Relaxed structures from a DFT study of the intrinsic stacking fault on (111) in a random zinc-blende Ga0.75Al0.25As alloy

They can include metastable forms and reference structures, such as a clean host or a free molecule. Learned potentials proposed many of the starting structures, and made any amorphous part.

The alloy (18 Al, 72 As and 54 Ga atoms), relaxed in r2SCAN:
144
Lattice="12.0311 -6.9461 0 0 13.8923 0 2.0052 1.1577 19.6792" pbc="T T T"
Ga 8.022 -2.317 0.398
Ga 12.035 -2.315 0.402
Al 2.005 1.159 0.398
Al 6.015 1.155 0.401
Ga 10.029 1.156 0.399
Ga 4.012 4.635 0.401
Ga 8.018 4.632 0.398
Al 12.032 4.631 0.398
Ga 2.007 8.104 0.4
Ga 6.016 8.105 0.399
Ga 10.025 8.108 0.398
Ga 4.013 11.575 0.396
As 8.022 -2.313 2.854
As 12.03 -2.317 2.856
As 2.004 1.155 2.854
As 6.015 1.156 2.855
As 10.022 1.158 2.855
As 4.01 4.629 2.855
As 8.021 4.632 2.855
As 12.029 4.633 2.853
As 2.005 8.103 2.854
As 6.016 8.104 2.854
As 10.028 8.104 2.855
As 4.009 11.578 2.854
Ga 12.033 -4.631 3.679
Ga 6.014 -1.16 3.679
Al 10.028 -1.156 3.679
Ga 4.008 2.312 3.681
Al 8.017 2.317 3.679
Ga 12.03 2.317 3.678
Ga 2.006 5.784 3.676
Ga 6.013 5.787 3.677
Al 10.024 5.79 3.681
Ga 4.01 9.262 3.673
Ga 8.022 9.264 3.676
Ga 2.004 12.734 3.683
As 12.031 -4.629 6.146
As 6.018 -1.157 6.145
As 10.03 -1.155 6.145
As 4.012 2.311 6.147
As 8.021 2.316 6.145
As 12.029 2.315 6.145
As 2.004 5.786 6.143
As 6.015 5.787 6.144
As 10.021 5.792 6.146
As 4.01 9.261 6.141
As 8.023 9.264 6.144
As 2.005 12.734 6.147
Ga 8.027 -2.312 6.972
Ga 12.032 -2.316 6.975
Ga 2.003 1.161 6.971
Ga 6.02 1.158 6.974
Ga 10.024 1.16 6.977
Ga 4.008 4.625 6.969
Ga 8.019 4.628 6.976
Ga 12.026 4.632 6.971
Al 2.006 8.103 6.965
Al 6.017 8.106 6.966
Ga 10.027 8.109 6.976
Al 4.014 11.576 6.967
As 8.023 -2.311 9.438
As 12.031 -2.312 9.44
As 2.003 1.157 9.437
As 6.014 1.156 9.441
As 10.026 1.157 9.442
As 4.006 4.63 9.436
As 8.017 4.629 9.44
As 12.034 4.628 9.437
As 2.008 8.103 9.435
As 6.018 8.104 9.433
As 10.026 8.105 9.441
As 4.015 11.575 9.434
Ga 12.031 -4.624 10.258
Ga 6.017 -1.159 10.261
Ga 10.026 -1.157 10.26
Ga 4.006 2.317 10.256
Ga 8.02 2.312 10.26
Ga 12.032 2.311 10.26
Ga 2.004 5.789 10.261
Al 6.011 5.788 10.254
Al 10.026 5.782 10.251
Ga 4.015 9.261 10.262
Ga 8.021 9.269 10.258
Al 2.011 12.732 10.252
As 12.03 -4.631 12.714
As 6.017 -1.157 12.715
As 10.025 -1.156 12.714
As 4.008 2.316 12.713
As 8.019 2.315 12.715
As 12.034 2.316 12.715
As 2.005 5.789 12.715
As 6.017 5.787 12.71
As 10.026 5.788 12.709
As 4.011 9.262 12.716
As 8.024 9.261 12.713
As 2.005 12.737 12.708
Ga 10.026 -3.469 13.53
Ga 4.011 0.001 13.532
Ga 8.021 0 13.533
Ga 12.028 -0.001 13.531
Ga 2.001 3.474 13.531
Ga 6.012 3.471 13.531
Ga 10.026 3.468 13.531
Ga 4.014 6.945 13.529
Al 8.02 6.944 13.532
Al 12.031 6.943 13.53
Al 2.008 10.425 13.533
Ga 6.019 10.419 13.529
As 10.023 -3.474 15.987
As 4.007 -0.001 15.987
As 8.02 -0.002 15.988
As 12.032 -0.001 15.987
As 2.002 3.473 15.987
As 6.014 3.471 15.988
As 10.024 3.472 15.988
As 4.009 6.946 15.986
As 8.021 6.946 15.986
As 12.027 6.945 15.985
As 2.004 10.419 15.987
As 6.015 10.419 15.985
Ga 8.019 -2.316 16.804
Ga 12.026 -2.317 16.803
Ga 1.999 1.158 16.805
Ga 6.014 1.152 16.802
Ga 10.028 1.154 16.804
Al 4.01 4.631 16.802
Al 8.019 4.632 16.805
Ga 12.029 4.63 16.807
Al 2.006 8.106 16.805
Ga 6.016 8.106 16.804
Ga 10.025 8.105 16.808
Ga 4.012 11.576 16.804
As 8.024 -2.315 19.26
As 12.034 -2.313 19.26
As 2.006 1.159 19.262
As 6.016 1.158 19.259
As 10.028 1.158 19.262
As 4.014 4.631 19.258
As 8.021 4.629 19.26
As 12.032 4.631 19.262
As 2.008 8.104 19.26
As 6.017 8.106 19.261
As 10.027 8.107 19.262
As 4.013 11.577 19.259

The alloy (18 Al, 72 As and 54 Ga atoms), relaxed in r2SCAN:
144
Lattice="12.0311 -6.9461 0 0 13.8923 0 -2.0052 1.1577 19.679" pbc="T T T"
Ga 10.023 -5.784 0.398
Ga 8.02 -2.317 0.398
Al 2.002 1.159 0.398
Al 6.012 1.155 0.402
Ga 10.026 1.156 0.399
Ga 0.002 4.632 0.402
Ga 4.009 4.635 0.401
Ga 8.015 4.632 0.398
Ga 2.005 8.104 0.4
Ga 6.013 8.105 0.399
Al -0.002 11.577 0.398
Ga 4.01 11.575 0.397
As 10.028 -5.787 2.855
As 4.011 -2.316 2.854
As 8.022 -2.314 2.854
As 2.006 1.155 2.854
As 6.016 1.154 2.855
As 10.022 1.157 2.856
As 0.001 4.63 2.856
As 4.012 4.63 2.855
As 8.021 4.632 2.855
As 2.009 8.102 2.854
As 6.016 8.104 2.854
As -0.001 11.58 2.853
Ga 8.021 -4.629 3.675
Ga 2.009 -1.158 3.682
Ga 6.013 -1.162 3.68
Al 10.028 -1.159 3.68
Ga 0.003 2.316 3.679
Ga 4.009 2.313 3.681
Al 8.015 2.318 3.681
Ga 2.008 5.784 3.677
Ga 6.015 5.79 3.678
Al 10.023 5.791 3.681
Ga 0.002 9.261 3.673
Ga 4.014 9.263 3.678
As 8.021 -4.629 6.144
As 2.008 -1.158 6.147
As 6.019 -1.157 6.146
As 10.026 -1.159 6.145
As 0.001 2.312 6.146
As 4.011 2.314 6.147
As 8.02 2.317 6.146
As 2.004 5.786 6.143
As 6.013 5.792 6.145
As 10.023 5.792 6.145
As -0.001 9.261 6.142
As 4.012 9.263 6.145
Ga 10.024 -5.783 6.975
Ga 4.016 -2.313 6.971
Ga 8.022 -2.317 6.974
Ga 2.008 1.157 6.972
Ga 6.015 1.158 6.974
Al 10.025 1.157 6.97
Ga -0.001 4.625 6.973
Ga 4.01 4.627 6.969
Ga 8.016 4.633 6.976
Al 2.005 8.105 6.965
Ga 6.018 8.109 6.972
Al 0 11.577 6.967
As 10.023 -5.787 9.439
As 4.012 -2.312 9.438
As 8.019 -2.312 9.44
As 2.003 1.156 9.44
As 6.015 1.156 9.44
As 10.029 1.158 9.438
As -0.004 4.63 9.438
As 4.007 4.628 9.436
As 8.022 4.629 9.44
As 2.007 8.104 9.433
As 6.015 8.105 9.439
As 0.004 11.575 9.433
Ga 8.019 -4.623 10.258
Ga 2.006 -1.159 10.26
Ga 6.015 -1.158 10.261
Ga 10.024 -1.157 10.261
Ga -0.004 2.316 10.258
Ga 4.009 2.312 10.258
Ga 8.02 2.311 10.259
Al 2.001 5.788 10.253
Al 6.014 5.782 10.252
Al 10.031 5.786 10.253
Ga 0.005 9.261 10.263
Ga 4.01 9.268 10.257
As 2.006 -1.156 12.715
As 6.014 -1.156 12.714
As 10.025 -1.157 12.715
As -0.003 2.315 12.714
As 4.008 2.315 12.714
As 8.023 2.316 12.715
As 2.006 5.787 12.709
As 6.014 5.788 12.709
As 10.025 5.791 12.708
As 0.001 9.262 12.716
As 4.013 9.261 12.712
As 8.018 9.261 12.714
Ga 6.015 -3.469 13.53
Ga 10.022 -3.472 13.531
Ga 0.001 0.001 13.532
Ga 4.01 0 13.532
Ga 8.018 -0.001 13.531
Ga 2.002 3.471 13.531
Ga 6.015 3.468 13.531
Al 10.028 3.479 13.532
Ga 0.003 6.945 13.529
Al 4.009 6.945 13.532
Al 8.02 6.943 13.53
Ga 2.009 10.419 13.528
As 6.016 -3.474 15.987
As 10.027 -3.473 15.987
As 0 -0.001 15.987
As 4.013 -0.002 15.987
As 8.025 -0.001 15.987
As 2.008 3.47 15.988
As 6.017 3.471 15.987
As 10.028 3.473 15.987
As 0.002 6.945 15.985
As 4.014 6.946 15.986
As 8.02 6.945 15.985
As 2.008 10.419 15.985
Ga 4.011 -2.316 16.805
Ga 8.018 -2.317 16.803
Ga 2.006 1.152 16.802
Ga 6.02 1.154 16.804
Al 10.03 1.16 16.804
Al 0.003 4.631 16.802
Al 4.012 4.632 16.805
Ga 8.021 4.63 16.807
Ga 2.008 8.106 16.803
Ga 6.017 8.105 16.808
Ga 10.022 8.104 16.804
Ga 0.004 11.576 16.804
As 10.023 -5.787 19.261
As 4.01 -2.315 19.26
As 8.02 -2.313 19.26
As 2.003 1.158 19.26
As 6.014 1.158 19.262
As 10.026 1.158 19.26
As 0 4.632 19.258
As 4.007 4.629 19.26
As 8.018 4.63 19.262
As 2.003 8.106 19.26
As 6.013 8.107 19.262
As -0.002 11.578 19.259

The alloy (18 Al, 72 As and 54 Ga atoms), relaxed in r2SCAN:
144
Lattice="12.0311 -6.9461 0 0 13.8923 0 0 -2.3154 19.6791" pbc="T T T"
Ga 10.024 -5.786 0.398
Ga 4.012 -2.32 0.397
Ga 8.021 -2.319 0.398
Al 2.003 1.157 0.398
Al 6.014 1.153 0.401
Ga 10.028 1.153 0.398
Ga 0.003 4.629 0.403
Ga 4.01 4.633 0.401
Ga 8.016 4.63 0.398
Ga 2.006 8.102 0.4
Ga 6.014 8.102 0.399
Al 0 11.575 0.399
As 10.027 -5.788 2.855
As 4.01 -2.315 2.854
As 8.022 -2.313 2.855
As 12.029 -2.317 2.856
As 2.005 1.155 2.853
As 6.016 1.155 2.855
As 10.023 1.16 2.855
As 4.012 4.63 2.855
As 8.021 4.632 2.855
As 2.007 8.106 2.854
As 6.016 8.106 2.854
As -0.001 11.58 2.854
Ga 8.02 -4.628 3.676
Ga 2.007 -1.159 3.683
Ga 6.013 -1.161 3.679
Al 10.026 -1.155 3.68
Ga 0.002 2.313 3.679
Ga 4.008 2.311 3.681
Al 8.017 2.318 3.68
Ga 2.007 5.788 3.672
Ga 6.016 5.792 3.677
Al 10.025 5.79 3.68
Ga 0 9.264 3.678
Ga 4.013 9.264 3.678
As 8.024 -4.628 6.144
As 2.006 -1.163 6.148
As 6.016 -1.16 6.147
As 10.024 -1.156 6.145
As -0.001 2.315 6.145
As 4.01 2.313 6.146
As 8.018 2.32 6.146
As 2.004 5.788 6.141
As 6.018 5.791 6.145
As 10.024 5.791 6.146
As -0.001 9.263 6.145
As 4.013 9.263 6.144
Ga 10.027 -5.789 6.974
Ga 4.014 -2.316 6.974
Ga 8.019 -2.314 6.975
Ga 2.003 1.151 6.969
Ga 6.016 1.154 6.972
Ga 10.022 1.16 6.975
Al -0.001 4.632 6.969
Al 4.011 4.633 6.966
Ga 8.022 4.636 6.979
Ga 12.028 4.635 6.973
Al 2.008 8.103 6.965
Ga 6.021 8.108 6.969
As 10.024 -5.784 9.44
As 4.009 -2.317 9.441
As 8.02 -2.317 9.44
As 2.001 1.156 9.436
As 6.012 1.154 9.438
As 10.029 1.156 9.44
As 0.003 4.629 9.437
As 4.012 4.63 9.433
As 8.02 4.632 9.443
As 12.028 4.63 9.438
As 2.009 8.102 9.432
As 6.017 8.108 9.436
Ga 8.02 -4.631 10.26
Ga 12.029 -4.631 10.261
Ga 2.001 -1.157 10.257
Ga 6.014 -1.162 10.26
Ga 10.026 -1.163 10.259
Al 4.006 2.313 10.252
Al 8.02 2.308 10.252
Ga 2.01 5.788 10.263
Ga 6.014 5.796 10.258
Ga 10.025 5.796 10.258
Al 0.006 9.258 10.253
Ga 4.012 9.259 10.26
As 8.019 -4.63 12.714
As 2.003 -1.158 12.713
As 6.014 -1.159 12.715
As 10.028 -1.158 12.715
As 0 2.316 12.716
As 4.011 2.313 12.709
As 8.02 2.314 12.71
As 2.006 5.789 12.715
As 6.018 5.788 12.713
As 10.024 5.788 12.714
As 0 9.262 12.709
As 4.011 9.262 12.715
Ga 12.027 -6.945 13.531
Ga 6.015 -3.473 13.533
Ga 10.023 -3.474 13.531
Ga 4.007 -0.002 13.531
Ga 8.021 -0.005 13.532
Ga 2.009 3.472 13.529
Al 6.015 3.471 13.531
Al 10.026 3.47 13.53
Ga 4.014 6.946 13.529
Al 0.003 6.951 13.532
Ga 8.021 6.95 13.53
Ga 2.006 10.42 13.532
As 6.016 -3.472 15.987
As 10.028 -3.472 15.987
As -0.001 0.003 15.987
As 4.011 0.001 15.988
As 8.021 0.001 15.988
As 2.005 3.476 15.985
As 6.017 3.476 15.985
As 10.024 3.475 15.985
As 0 6.949 15.987
As 4.012 6.949 15.985
As 8.019 6.948 15.987
As 2.004 10.421 15.987
Ga 10.022 -5.788 16.803
Ga 4.01 -2.318 16.802
Ga 8.024 -2.317 16.804
Al 2.006 1.16 16.802
Al 6.016 1.161 16.805
Ga 10.026 1.159 16.807
Al 0.003 4.635 16.804
Ga 4.012 4.634 16.804
Ga 8.021 4.634 16.808
Ga 12.026 4.633 16.805
Ga 2.008 8.105 16.804
Ga 6.015 8.105 16.805
As 10.027 -5.789 19.26
As 4.009 -2.317 19.259
As 8.021 -2.319 19.262
As 2.007 1.155 19.258
As 6.014 1.152 19.26
As 10.025 1.155 19.262
As 0.002 4.628 19.259
As 4.01 4.63 19.26
As 8.02 4.631 19.262
As 2.005 8.102 19.259
As 6.017 8.101 19.26
As -0.001 11.575 19.262

The alloy (18 Al, 72 As and 54 Ga atoms), relaxed in r2SCAN:
144
Lattice="12.0311 -6.9461 0 0 13.8923 0 -2.0052 1.1577 19.6788" pbc="T T T"
Ga 10.025 -5.786 0.401
Ga 8.021 -2.319 0.4
Al 2.004 1.158 0.401
Al 6.015 1.154 0.404
Ga 10.029 1.154 0.401
Ga 0.003 4.63 0.406
Ga 4.012 4.633 0.404
Ga 8.019 4.63 0.399
Ga 2.007 8.103 0.405
Ga 6.016 8.102 0.402
Al 0.001 11.576 0.4
Ga 4.013 11.573 0.4
As 10.026 -5.786 2.858
As 4.007 -2.315 2.858
As 8.018 -2.314 2.857
As 2.003 1.158 2.857
As 6.013 1.156 2.859
As 10.022 1.158 2.858
As -0.002 4.631 2.86
As 4.009 4.631 2.859
As 8.02 4.632 2.856
As 2.005 8.104 2.86
As 6.013 8.105 2.857
As -0.002 11.58 2.856
Ga 8.019 -4.629 3.673
Ga 2.005 -1.156 3.679
Ga 6.011 -1.161 3.677
Al 10.023 -1.158 3.676
Ga 0.001 2.316 3.677
Ga 4.007 2.314 3.679
Al 8.016 2.317 3.675
Ga 2.005 5.786 3.674
Ga 6.015 5.789 3.674
Al 10.024 5.79 3.675
Ga -0.001 9.263 3.675
Ga 4.011 9.263 3.675
As 8.021 -4.631 6.13
As 2.007 -1.157 6.133
As 6.016 -1.159 6.132
As 10.024 -1.16 6.131
As -0.001 2.317 6.132
As 4.013 2.316 6.133
As 8.023 2.314 6.13
As 2.004 5.789 6.131
As 6.017 5.787 6.13
As 10.028 5.789 6.129
As 0.001 9.259 6.132
As 4.009 9.261 6.132
Ga 6.017 -3.473 6.953
Ga 10.023 -3.474 6.958
Ga 0.002 0.003 6.954
Ga 4.011 0.001 6.954
Ga 8.019 -0.001 6.959
Ga 2.006 3.469 6.953
Ga 6.02 3.47 6.956
Ga 10.025 3.473 6.958
Al -0.006 6.944 6.956
Al 4.013 6.945 6.953
Ga 8.023 6.946 6.954
Al 2.005 10.421 6.954
As 6.015 -3.471 9.421
As 10.028 -3.473 9.424
As 0.005 0.001 9.42
As 4.013 -0.002 9.421
As 8.019 -0.005 9.424
As 2.008 3.475 9.421
As 6.016 3.475 9.422
As 10.026 3.473 9.423
As -0.003 6.945 9.421
As 4.008 6.949 9.418
As 8.021 6.948 9.42
As 2.003 10.422 9.421
Ga 8.021 -4.626 10.247
Ga 6.015 -1.159 10.25
Ga 0.005 2.315 10.247
Ga 4.012 2.311 10.246
Ga 8.019 2.31 10.246
Al 2.002 5.791 10.248
Al 6.014 5.793 10.244
Al 10.03 5.793 10.242
Ga 2.009 -1.155 10.251
Ga 10.024 -1.158 10.253
Ga 0 9.26 10.252
Ga 4.01 9.269 10.252
As 8.018 -4.629 12.714
As 2.006 -1.156 12.717
As 6.013 -1.156 12.715
As 10.024 -1.156 12.718
As -0.001 2.316 12.715
As 4.008 2.314 12.714
As 8.022 2.313 12.713
As 2.004 5.786 12.713
As 6.016 5.787 12.711
As 10.03 5.792 12.708
As 0.001 9.26 12.716
As 4.013 9.262 12.716
Ga 6.015 -3.468 13.535
Ga 10.022 -3.472 13.534
Ga 0.002 0.003 13.538
Ga 4.01 0.001 13.538
Ga 8.016 -0.001 13.536
Ga 2.003 3.47 13.536
Ga 6.015 3.467 13.534
Al 10.027 3.479 13.53
Ga 0.002 6.945 13.535
Al 4.01 6.944 13.532
Al 8.022 6.944 13.528
Ga 2.008 10.42 13.532
As 6.014 -3.473 15.991
As 10.025 -3.472 15.99
As -0.002 0 15.992
As 4.011 -0.001 15.991
As 8.022 0 15.991
As 2.006 3.472 15.992
As 6.016 3.472 15.99
As 10.026 3.474 15.986
As 0 6.947 15.991
As 4.012 6.947 15.987
As 8.019 6.946 15.985
As 2.006 10.42 15.988
Ga 4.009 -2.316 16.808
Ga 8.017 -2.317 16.806
Ga 2.005 1.153 16.806
Ga 6.018 1.155 16.808
Al 10.028 1.162 16.807
Al 0.001 4.632 16.805
Al 4.011 4.633 16.808
Ga 8.021 4.632 16.808
Ga 2.008 8.106 16.807
Ga 6.016 8.105 16.81
Ga 10.02 8.104 16.807
Ga 0.002 11.576 16.807
As 10.027 -5.789 19.264
As 8.023 -2.316 19.263
As 2.006 1.156 19.263
As 6.017 1.155 19.265
As 10.029 1.156 19.263
As 0.003 4.63 19.261
As 4.01 4.626 19.262
As 8.022 4.628 19.263
As 2.007 8.104 19.264
As 6.017 8.104 19.263
As 0.002 11.575 19.262
As 4.012 11.574 19.263

The alloy (18 Al, 72 As and 54 Ga atoms), relaxed in r2SCAN:
144
Lattice="12.0311 -6.9461 0 0 13.8923 0 0 -2.3154 19.6789" pbc="T T T"
Ga 10.024 -5.784 0.401
Ga 4.011 -2.317 0.4
Ga 8.02 -2.317 0.4
Al 2.003 1.161 0.4
Al 6.014 1.156 0.404
Ga 10.028 1.156 0.401
Ga 0.002 4.632 0.406
Ga 4.011 4.636 0.404
Ga 8.017 4.632 0.399
Ga 2.006 8.105 0.405
Ga 6.015 8.104 0.403
Al -0.001 11.578 0.4
As 10.027 -5.789 2.858
As 4.009 -2.318 2.858
As 8.02 -2.317 2.857
As 2.005 1.155 2.856
As 6.015 1.153 2.859
As 10.024 1.155 2.858
As -0.001 4.628 2.86
As 4.012 4.628 2.859
As 8.021 4.629 2.857
As 2.007 8.102 2.86
As 6.015 8.102 2.858
As 0 11.577 2.856
Ga 8.02 -4.631 3.674
Ga 2.006 -1.158 3.68
Ga 6.012 -1.163 3.677
Al 10.025 -1.16 3.676
Ga 0.002 2.314 3.677
Ga 4.008 2.312 3.679
Al 8.018 2.315 3.674
Ga 2.007 5.784 3.674
Ga 6.016 5.787 3.674
Al 10.026 5.788 3.676
Ga 0 9.261 3.675
Ga 4.012 9.261 3.675
As 8.021 -4.631 6.131
As 12.029 -4.629 6.132
As 2.005 -1.156 6.133
As 6.015 -1.158 6.132
As 10.023 -1.159 6.13
As 4.012 2.317 6.132
As 8.022 2.315 6.129
As 2.004 5.791 6.131
As 6.017 5.79 6.131
As 10.027 5.792 6.13
As 0.001 9.26 6.132
As 4.01 9.261 6.131
Ga 6.017 -3.473 6.954
Ga 10.023 -3.474 6.957
Ga 0 0.003 6.957
Ga 4.01 0 6.954
Ga 8.018 -0.002 6.958
Al 12.026 -0.004 6.956
Ga 2.003 3.474 6.953
Ga 6.019 3.475 6.954
Ga 10.025 3.477 6.956
Al 4.013 6.945 6.953
Ga 8.023 6.946 6.956
Al 2.007 10.422 6.954
As 6.016 -3.477 9.422
As 10.024 -3.476 9.423
As 0.004 0.003 9.424
As 4.012 0.001 9.421
As 8.02 -0.001 9.423
As 12.029 0.001 9.421
As 2.003 3.474 9.421
As 6.014 3.477 9.42
As 10.03 3.475 9.421
As 4.009 6.948 9.421
As 8.02 6.949 9.422
As 2.009 10.42 9.42
Ga 2.01 -1.158 10.25
Ga 6.016 -1.163 10.247
Ga 10.024 -1.163 10.249
Ga -0.001 2.318 10.25
Al 4.009 2.317 10.244
Al 8.021 2.319 10.242
Ga 6.015 5.795 10.249
Ga 10.027 5.795 10.246
Al 0.005 9.264 10.247
Ga 8.02 -4.631 10.25
Ga 2.005 5.787 10.251
Ga 4.013 9.263 10.254
As 8.019 -4.629 12.716
As 2.004 -1.157 12.716
As 6.013 -1.16 12.714
As 10.027 -1.161 12.715
As -0.001 2.318 12.717
As 4.01 2.313 12.711
As 8.021 2.313 12.709
As 2.006 5.786 12.716
As 6.018 5.789 12.714
As 10.024 5.79 12.713
As 0.003 9.265 12.711
As 4.011 9.263 12.719
Ga 12.027 -6.945 13.534
Ga 6.015 -3.473 13.538
Ga 10.021 -3.475 13.536
Ga 4.008 -0.003 13.536
Ga 8.02 -0.007 13.534
Ga 2.008 3.471 13.535
Al 6.015 3.471 13.531
Al 10.026 3.471 13.528
Ga 4.014 6.945 13.533
Al 0.002 6.951 13.53
Ga 8.021 6.951 13.534
Ga 2.008 10.421 13.539
As 12.03 -6.945 15.99
As 6.017 -3.475 15.992
As 10.028 -3.474 15.991
As 4.012 -0.002 15.992
As 8.021 -0.001 15.99
As 2.005 3.473 15.991
As 6.017 3.473 15.986
As 10.024 3.473 15.985
As 0 6.947 15.987
As 4.011 6.946 15.988
As 8.019 6.946 15.99
As 2.004 10.419 15.992
Ga 10.022 -5.79 16.806
Ga 4.01 -2.32 16.806
Ga 8.023 -2.318 16.807
Al 2.006 1.158 16.805
Al 6.016 1.16 16.808
Ga 10.026 1.158 16.808
Al 0.002 4.635 16.807
Ga 4.014 4.632 16.807
Ga 8.021 4.632 16.81
Ga 12.025 4.631 16.807
Ga 2.007 8.103 16.808
Ga 6.015 8.103 16.808
As 10.026 -5.786 19.263
As 4.009 -2.314 19.263
As 8.021 -2.315 19.264
As 2.007 1.16 19.261
As 6.014 1.156 19.262
As 10.026 1.158 19.263
As 0.002 4.632 19.263
As 4.01 4.634 19.264
As 8.02 4.634 19.263
As 2.005 8.105 19.263
As 6.016 8.104 19.263
As -0.001 11.58 19.264

The alloy (18 Al, 72 As and 54 Ga atoms), relaxed in r2SCAN:
144
Lattice="12.0311 -6.9461 0 0 13.8923 0 2.0052 1.1577 19.679" pbc="T T T"
Ga 8.019 -2.319 0.4
Ga 12.032 -2.316 0.406
Al 2.001 1.158 0.4
Al 6.012 1.154 0.405
Ga 10.026 1.154 0.401
Ga 4.01 4.633 0.404
Ga 8.016 4.63 0.399
Al 12.029 4.63 0.4
Ga 2.005 8.103 0.405
Ga 6.014 8.102 0.402
Ga 10.022 8.106 0.401
Ga 4.01 11.573 0.4
As 8.022 -2.314 2.857
As 12.032 -2.315 2.86
As 2.007 1.157 2.856
As 6.017 1.156 2.859
As 10.025 1.158 2.858
As 4.013 4.631 2.859
As 8.023 4.632 2.856
As 12.033 4.634 2.855
As 2.008 8.104 2.86
As 6.017 8.105 2.857
As 10.029 8.106 2.858
As 4.011 11.577 2.857
Ga 12.035 -4.63 3.676
Ga 6.014 -1.161 3.677
Al 10.026 -1.158 3.676
Ga 4.009 2.314 3.679
Al 8.019 2.317 3.675
Ga 12.032 2.317 3.675
Ga 2.008 5.786 3.674
Ga 6.017 5.789 3.675
Al 10.027 5.79 3.675
Ga 4.014 9.263 3.675
Ga 8.021 9.263 3.673
Ga 2.007 12.736 3.679
As 12.029 -4.629 6.132
As 6.016 -1.159 6.132
As 10.023 -1.159 6.131
As 4.012 2.317 6.133
As 8.021 2.314 6.131
As 12.031 2.313 6.132
As 2.003 5.789 6.131
As 6.015 5.787 6.131
As 10.025 5.789 6.129
As 4.009 9.261 6.132
As 8.02 9.261 6.13
As 2.006 12.735 6.132
Ga 10.023 -3.474 6.956
Ga 4.012 0.002 6.953
Ga 8.018 -0.001 6.959
Al 12.026 -0.004 6.955
Ga 2.005 3.472 6.954
Ga 6.019 3.47 6.956
Ga 10.024 3.472 6.958
Al 4.01 6.945 6.954
Ga 8.021 6.946 6.954
Ga 12.03 6.95 6.953
Al 2.004 10.419 6.955
Ga 6.016 10.419 6.954
As 10.025 -3.471 9.422
As 4.014 0 9.42
As 8.022 -0.004 9.424
As 12.03 -0.003 9.422
As 2.008 3.476 9.423
As 6.018 3.475 9.422
As 10.027 3.473 9.423
As 4.007 6.946 9.42
As 8.017 6.948 9.42
As 12.035 6.949 9.419
As 2.003 10.42 9.42
As 6.013 10.421 9.422
Ga 12.033 -4.625 10.247
Ga 6.018 -1.156 10.249
Ga 4.015 2.314 10.246
Ga 8.022 2.311 10.247
Al 6.011 5.792 10.246
Al 10.027 5.794 10.241
Ga 8.02 9.267 10.247
Al 2.009 12.737 10.245
Ga 10.027 -1.158 10.253
Ga 12.029 2.309 10.252
Ga 2.003 5.79 10.255
Ga 4.009 9.26 10.251
As 12.03 -4.629 12.714
As 6.016 -1.157 12.716
As 10.024 -1.156 12.717
As 4.01 2.316 12.714
As 8.019 2.314 12.714
As 12.033 2.314 12.717
As 2.004 5.791 12.72
As 6.015 5.787 12.712
As 10.026 5.787 12.709
As 4.012 9.261 12.716
As 8.023 9.262 12.713
As 2.009 12.739 12.71
Ga 10.026 -3.469 13.535
Ga 4.014 0.003 13.538
Ga 8.02 0 13.537
Ga 12.027 -0.001 13.537
Ga 2.003 3.474 13.534
Ga 6.014 3.471 13.536
Ga 10.025 3.468 13.534
Ga 4.014 6.945 13.536
Al 8.021 6.945 13.531
Al 12.032 6.945 13.528
Al 2.008 10.425 13.531
Ga 6.019 10.419 13.532
As 10.025 -3.473 15.991
As 4.01 0 15.992
As 8.022 -0.001 15.991
As 12.034 0 15.992
As 2.005 3.475 15.99
As 6.017 3.472 15.992
As 10.027 3.473 15.99
As 4.011 6.948 15.991
As 8.023 6.947 15.986
As 12.03 6.947 15.985
As 2.006 10.421 15.987
As 6.017 10.42 15.988
Ga 8.02 -2.316 16.808
Ga 12.027 -2.317 16.806
Ga 1.999 1.158 16.807
Ga 6.015 1.153 16.806
Ga 10.028 1.155 16.807
Al 4.012 4.632 16.805
Al 8.022 4.633 16.808
Ga 12.032 4.632 16.808
Al 2.008 8.108 16.808
Ga 6.019 8.106 16.808
Ga 10.027 8.105 16.81
Ga 4.012 11.577 16.808
As 8.02 -2.318 19.263
As 12.03 -2.316 19.263
As 2.002 1.157 19.264
As 6.013 1.157 19.263
As 10.024 1.155 19.265
As 4.01 4.63 19.261
As 8.017 4.626 19.262
As 12.029 4.628 19.263
As 2.005 8.102 19.263
As 6.013 8.104 19.264
As 10.024 8.104 19.263
As 4.009 11.575 19.263
